Relaxed structures from a DFT study of F on O's site at the I1 stacking fault on (0001) in ZnO (P63mc)

They can include metastable forms and reference structures, such as a clean host or a free molecule. Learned potentials proposed many of the starting structures, and made any amorphous part.

A guest at one site (FO107Zn108, charge +1), relaxed in r2SCAN:
216
Lattice="9.7068 -5.6042 0 0 11.2085 0 -1.6178 0.934 23.4646" pbc="T T T"
O 4.853 -2.802 1.95
O 8.087 -2.79 1.955
O 3.225 -0.007 1.955
O 6.462 0.005 1.96
F 1.617 2.802 1.969
O 4.854 2.814 1.955
O 8.089 2.802 1.951
O -0.012 5.599 1.955
O 3.247 5.599 1.955
O 6.48 5.609 1.96
O 1.617 8.396 1.96
O 0.01 11.201 1.955
Zn 4.86 -0.949 2.594
Zn 8.072 -0.924 2.605
Zn 6.487 1.87 2.594
Zn 4.87 4.68 2.605
Zn 8.082 4.655 2.594
Zn -0.01 7.486 2.594
Zn 3.245 7.485 2.594
Zn 6.455 7.474 2.594
Zn 1.618 10.255 2.605
Zn -0.159 1.776 2.654
Zn 3.394 1.776 2.653
Zn 1.617 4.853 2.653
O 6.475 -3.733 4.565
O 1.617 -0.935 4.572
O 4.848 -0.931 4.565
O 8.088 -0.933 4.572
O 0.004 1.871 4.572
O 3.231 1.871 4.572
O 6.466 1.871 4.565
O 1.617 4.666 4.572
O 4.854 4.671 4.572
O 8.094 4.673 4.565
O -0.001 7.467 4.565
O 3.236 7.467 4.565
Zn 4.853 -2.802 5.211
Zn 8.079 -2.793 5.229
Zn 3.233 -0.012 5.229
Zn 6.466 0.003 5.213
Zn 1.617 2.802 5.225
Zn 4.863 2.811 5.229
Zn 8.089 2.802 5.212
Zn -0.012 5.608 5.229
Zn 3.247 5.608 5.229
Zn 6.476 5.607 5.213
Zn 1.617 8.401 5.213
Zn 0.002 11.196 5.229
O 4.853 -2.802 7.179
O 8.09 -2.802 7.188
O 0 0.001 7.188
O 3.234 0.002 7.188
O 6.47 0 7.18
O 1.617 2.802 7.183
O 4.851 2.802 7.188
O 8.088 2.802 7.179
O 0 5.603 7.188
O 3.234 5.603 7.188
O 6.471 5.605 7.18
O 1.617 8.406 7.18
Zn 4.855 -0.935 7.826
Zn 8.085 -0.932 7.83
Zn 0 1.868 7.833
Zn 3.234 1.868 7.833
Zn 6.473 1.867 7.826
Zn 1.617 4.67 7.833
Zn 4.856 4.672 7.83
Zn 8.086 4.669 7.826
Zn -0.001 7.475 7.826
Zn 3.235 7.475 7.826
Zn 6.469 7.472 7.826
Zn 1.617 10.271 7.83
O 6.471 -3.736 9.794
O 4.853 -0.934 9.794
O 8.088 -0.933 9.797
O 0 1.869 9.799
O 3.234 1.869 9.799
O 6.47 1.868 9.794
O 1.617 4.67 9.799
O 4.854 4.671 9.797
O 8.089 4.67 9.794
O -0.001 7.472 9.794
O 3.236 7.473 9.794
O 1.617 10.274 9.797
Zn 4.853 -2.802 10.433
Zn 8.088 -2.801 10.435
Zn -0.001 -0.001 10.434
Zn 3.235 0 10.434
Zn 6.47 0.001 10.434
Zn 1.617 2.803 10.439
Zn 4.853 2.803 10.434
Zn 8.089 2.802 10.433
Zn -0.001 5.605 10.435
Zn 3.236 5.605 10.435
Zn 6.472 5.605 10.434
Zn 1.617 8.405 10.434
O 4.854 -2.802 12.41
O 8.089 -2.801 12.412
O 0 0 12.412
O 3.234 0 12.411
O 6.471 0 12.412
O 1.617 2.803 12.415
O 4.852 2.803 12.411
O 8.089 2.801 12.41
O -0.001 5.603 12.412
O 3.235 5.604 12.412
O 6.472 5.605 12.411
O 1.617 8.405 12.411
Zn 8.089 -4.669 13.043
Zn 3.235 -1.868 13.039
Zn 6.472 -1.868 13.042
Zn 1.617 0.934 13.043
Zn 4.853 0.934 13.04
Zn 8.089 0.933 13.042
Zn -0.001 3.737 13.046
Zn 3.235 3.736 13.043
Zn 6.471 3.736 13.039
Zn 1.617 6.537 13.043
Zn 4.853 6.538 13.039
Zn 0 9.34 13.039
O 8.089 -4.668 15.02
O 3.235 -1.868 15.016
O 6.473 -1.869 15.02
O 1.617 0.936 15.021
O 4.854 0.934 15.017
O 8.091 0.933 15.02
O 0 3.736 15.023
O 3.233 3.735 15.021
O 6.471 3.736 15.016
O 1.615 6.537 15.02
O 4.853 6.538 15.017
O 0 9.341 15.017
Zn 4.853 -2.802 15.638
Zn 8.09 -2.801 15.648
Zn 0 0 15.639
Zn 3.236 0 15.638
Zn 6.471 0 15.639
Zn 1.616 2.803 15.648
Zn 4.853 2.802 15.638
Zn 8.089 2.802 15.638
Zn 0 5.603 15.649
Zn 3.235 5.604 15.639
Zn 6.471 5.604 15.637
Zn 1.617 8.406 15.638
O 4.854 -2.802 17.619
O 8.092 -2.8 17.633
O 0 -0.001 17.621
O 3.235 0 17.619
O 6.471 0 17.621
O 1.615 2.804 17.633
O 4.853 2.802 17.619
O 8.089 2.802 17.619
O 0 5.6 17.633
O 3.236 5.604 17.621
O 6.472 5.604 17.619
O 1.618 8.406 17.619
Zn 3.236 -1.868 18.234
Zn 6.468 -1.867 18.236
Zn 1.618 0.93 18.236
Zn 4.852 0.935 18.234
Zn 8.086 0.936 18.236
Zn 3.239 3.737 18.236
Zn 6.471 3.736 18.234
Zn 1.621 6.54 18.236
Zn 4.855 6.539 18.234
Zn 8.089 6.535 18.236
Zn 0 9.339 18.234
Zn 0 3.736 18.259
O 3.236 -1.868 20.219
O 6.467 -1.867 20.224
O 1.618 0.929 20.224
O 4.852 0.935 20.219
O 8.085 0.937 20.224
O 3.24 3.738 20.224
O 6.471 3.736 20.219
O 1.622 6.541 20.224
O 4.855 6.539 20.219
O 8.089 6.534 20.224
O 0 9.338 20.219
O 0 3.736 20.261
Zn 8.07 -2.814 20.822
Zn 3.24 -0.003 20.834
Zn 6.467 0.002 20.834
Zn 1.637 2.791 20.822
Zn 4.858 2.8 20.834
Zn 8.088 2.807 20.834
Zn 0 5.626 20.823
Zn 3.241 5.607 20.833
Zn 6.467 5.601 20.834
Zn 1.619 8.411 20.834
Zn 4.849 8.404 20.834
Zn 0 11.203 20.833
O 8.08 -2.808 22.837
O 3.238 0 22.82
O 6.469 0.001 22.821
O 1.627 2.796 22.837
O 4.855 2.8 22.82
O 8.09 2.804 22.82
O 0 5.615 22.837
O 3.238 5.605 22.821
O 6.469 5.604 22.82
O 1.617 8.408 22.82
O 4.852 8.404 22.82
O 0 11.206 22.821
Zn 0 3.736 23.229
Zn 3.236 -1.868 23.432
Zn 6.455 -1.86 23.434
Zn 1.619 0.916 23.434
Zn 4.851 0.935 23.441
Zn 8.074 0.944 23.434
Zn 3.252 3.744 23.434
Zn 6.471 3.736 23.432
Zn 1.633 6.548 23.434
Zn 4.856 6.54 23.441
Zn 8.088 6.52 23.434
Zn 0 9.338 23.441

A guest at one site (FO107Zn108, charge +1), relaxed in r2SCAN:
216
Lattice="9.7068 -5.6042 0 0 11.2085 0 -1.6178 0.934 23.4646" pbc="T T T"
Zn 3.235 -0.183 0.047
Zn 6.488 -0.01 -0.001
Zn 1.458 2.894 0.046
Zn 5.012 2.894 0.047
Zn 3.235 5.624 -0.001
Zn 9.689 5.595 -0.002
O 4.854 -2.796 1.958
O 8.094 -2.805 1.958
O -0.001 0 1.966
O 3.236 0.005 1.965
O 6.472 0 1.966
O 1.622 2.8 1.965
O 4.849 2.8 1.966
O 8.084 2.799 1.958
O 0.005 5.602 1.958
O 3.236 5.605 1.966
O 6.466 5.602 1.958
O 1.618 8.412 1.958
Zn 6.471 -3.736 2.605
Zn 4.866 -0.938 2.622
Zn 8.094 -0.937 2.606
Zn -0.009 1.86 2.622
Zn 3.235 1.868 2.618
Zn 6.481 1.86 2.622
Zn 1.621 4.683 2.622
Zn 4.851 4.683 2.622
Zn 8.084 4.668 2.606
Zn 0 7.472 2.605
Zn 3.236 7.478 2.606
Zn 1.606 10.27 2.622
O 6.471 -3.736 4.572
O 1.618 -0.933 4.582
O 4.852 -0.933 4.582
O 8.089 -0.934 4.573
O 0.001 1.868 4.581
O 3.235 1.868 4.576
O 6.469 1.868 4.582
O 1.618 4.669 4.581
O 4.853 4.669 4.582
O 8.088 4.67 4.573
O 0 7.472 4.572
O 3.235 7.473 4.573
Zn 8.087 -2.801 5.219
Zn 3.235 0.001 5.226
Zn 6.474 -0.002 5.223
Zn 1.618 2.802 5.226
Zn 4.853 2.802 5.226
Zn 8.091 2.803 5.219
Zn -0.002 5.605 5.219
Zn 3.235 5.608 5.223
Zn 6.473 5.606 5.22
Zn 1.617 8.404 5.219
Zn 4.853 8.404 5.219
Zn -0.003 11.207 5.223
O 4.853 -2.802 7.188
O 8.089 -2.802 7.188
O -0.001 0 7.19
O 3.235 0.001 7.192
O 6.472 0 7.19
O 1.618 2.802 7.192
O 4.852 2.802 7.192
O 8.089 2.802 7.188
O 0 5.604 7.188
O 3.235 5.605 7.19
O 6.471 5.605 7.188
O 1.617 8.406 7.188
Zn 6.471 -3.736 7.825
Zn 4.853 -0.934 7.826
Zn 8.09 -0.935 7.826
Zn -0.001 1.868 7.827
Zn 3.235 1.868 7.831
Zn 6.471 1.868 7.826
Zn 1.617 4.671 7.827
Zn 4.853 4.671 7.826
Zn 8.088 4.67 7.826
Zn 0 7.472 7.825
Zn 3.235 7.473 7.826
Zn 1.617 10.274 7.826
O 6.472 -3.735 9.797
O 1.618 -0.935 9.798
O 4.852 -0.934 9.798
O 8.089 -0.934 9.798
O 0 1.869 9.799
O 3.235 1.869 9.802
O 6.47 1.869 9.798
O 1.618 4.67 9.799
O 4.854 4.671 9.798
O 8.09 4.671 9.798
O 0 7.471 9.797
O 3.236 7.471 9.798
Zn 4.853 -2.802 10.427
Zn 8.09 -2.801 10.43
Zn 0.001 0.001 10.43
Zn 3.234 0 10.431
Zn 6.47 0.001 10.427
Zn 1.617 2.803 10.434
Zn 4.853 2.803 10.431
Zn 8.089 2.802 10.427
Zn 0 5.603 10.43
Zn 3.236 5.603 10.43
Zn 6.472 5.605 10.427
Zn 1.618 8.405 10.427
O 4.853 -2.802 12.409
O 8.091 -2.801 12.413
O 0.002 0.001 12.413
O 3.233 0.001 12.413
O 6.47 0.001 12.409
O 1.617 2.802 12.416
O 4.851 2.804 12.413
O 8.089 2.802 12.409
O 0 5.602 12.413
O 3.235 5.602 12.413
O 6.472 5.605 12.409
O 1.617 8.405 12.409
Zn 8.089 -4.67 13.032
Zn 3.235 -1.868 13.031
Zn 6.471 -1.868 13.031
Zn 1.617 0.936 13.042
Zn 4.853 0.934 13.032
Zn 8.088 0.934 13.031
Zn 0.001 3.736 13.042
Zn 3.234 3.735 13.042
Zn 6.471 3.737 13.031
Zn 1.617 6.538 13.032
Zn 4.853 6.538 13.031
Zn 0 9.34 13.031
O 8.088 -4.67 15.014
O 3.235 -1.868 15.012
O 6.471 -1.868 15.012
O 1.617 0.938 15.027
O 4.853 0.934 15.014
O 8.089 0.934 15.012
O 0.003 3.734 15.027
O 3.232 3.734 15.027
O 6.471 3.736 15.012
O 1.617 6.539 15.014
O 4.853 6.538 15.012
O -0.001 9.341 15.012
Zn 4.853 -2.802 15.627
Zn 8.085 -2.804 15.629
Zn 3.238 -0.002 15.629
Zn 6.472 -0.001 15.627
Zn 4.856 2.801 15.629
Zn 8.089 2.802 15.627
Zn -0.001 5.608 15.629
Zn 3.235 5.608 15.629
Zn 6.47 5.604 15.627
Zn 1.617 8.408 15.627
Zn -0.003 11.207 15.629
Zn 1.617 2.802 15.653
O 4.853 -2.802 17.612
O 8.084 -2.804 17.617
O 3.239 -0.003 17.617
O 6.472 -0.001 17.612
O 4.857 2.8 17.617
O 8.089 2.802 17.612
O -0.001 5.609 17.617
O 3.236 5.609 17.617
O 6.469 5.604 17.612
O 1.617 8.408 17.612
O -0.004 11.206 17.617
O 1.617 2.802 17.654
Zn 6.466 -1.866 18.227
Zn 1.617 0.911 18.216
Zn 4.858 0.931 18.227
Zn 8.084 0.937 18.227
Zn -0.02 3.748 18.216
Zn 3.255 3.748 18.216
Zn 6.476 3.738 18.227
Zn 1.617 6.544 18.227
Zn 4.857 6.542 18.227
Zn 8.084 6.536 18.227
Zn -0.001 9.335 18.227
Zn 3.236 9.335 18.227
O 6.469 -1.866 20.213
O 1.617 0.923 20.23
O 4.855 0.933 20.214
O 8.086 0.934 20.213
O -0.01 3.742 20.23
O 3.244 3.742 20.229
O 6.472 3.738 20.213
O 1.617 6.541 20.214
O 4.855 6.538 20.213
O 8.086 6.537 20.214
O 0 9.338 20.213
O 3.234 9.339 20.213
Zn 1.617 2.802 20.622
Zn 4.853 -2.802 20.825
Zn 8.072 -2.81 20.827
Zn 3.25 -0.01 20.827
Zn 6.473 -0.001 20.835
Zn 4.869 2.794 20.827
Zn 8.088 2.802 20.825
Zn -0.002 5.622 20.827
Zn 3.236 5.622 20.827
Zn 6.468 5.603 20.835
Zn 1.617 8.409 20.835
Zn -0.015 11.198 20.827
O 4.853 -2.802 22.808
O 8.087 -2.814 22.813
O 3.246 0.005 22.813
O 6.48 -0.005 22.818
F 1.617 2.802 22.827
O 4.854 2.79 22.813
O 8.088 2.802 22.808
O 0.01 5.612 22.813
O 3.225 5.611 22.813
O 6.462 5.599 22.818
O 1.617 8.417 22.818
O -0.012 11.214 22.813
Zn 6.454 -1.869 23.452
Zn 8.082 0.949 23.452
Zn 6.487 3.735 23.452
Zn 4.86 6.553 23.452
Zn -0.01 9.327 23.452
Zn 3.244 9.327 23.452
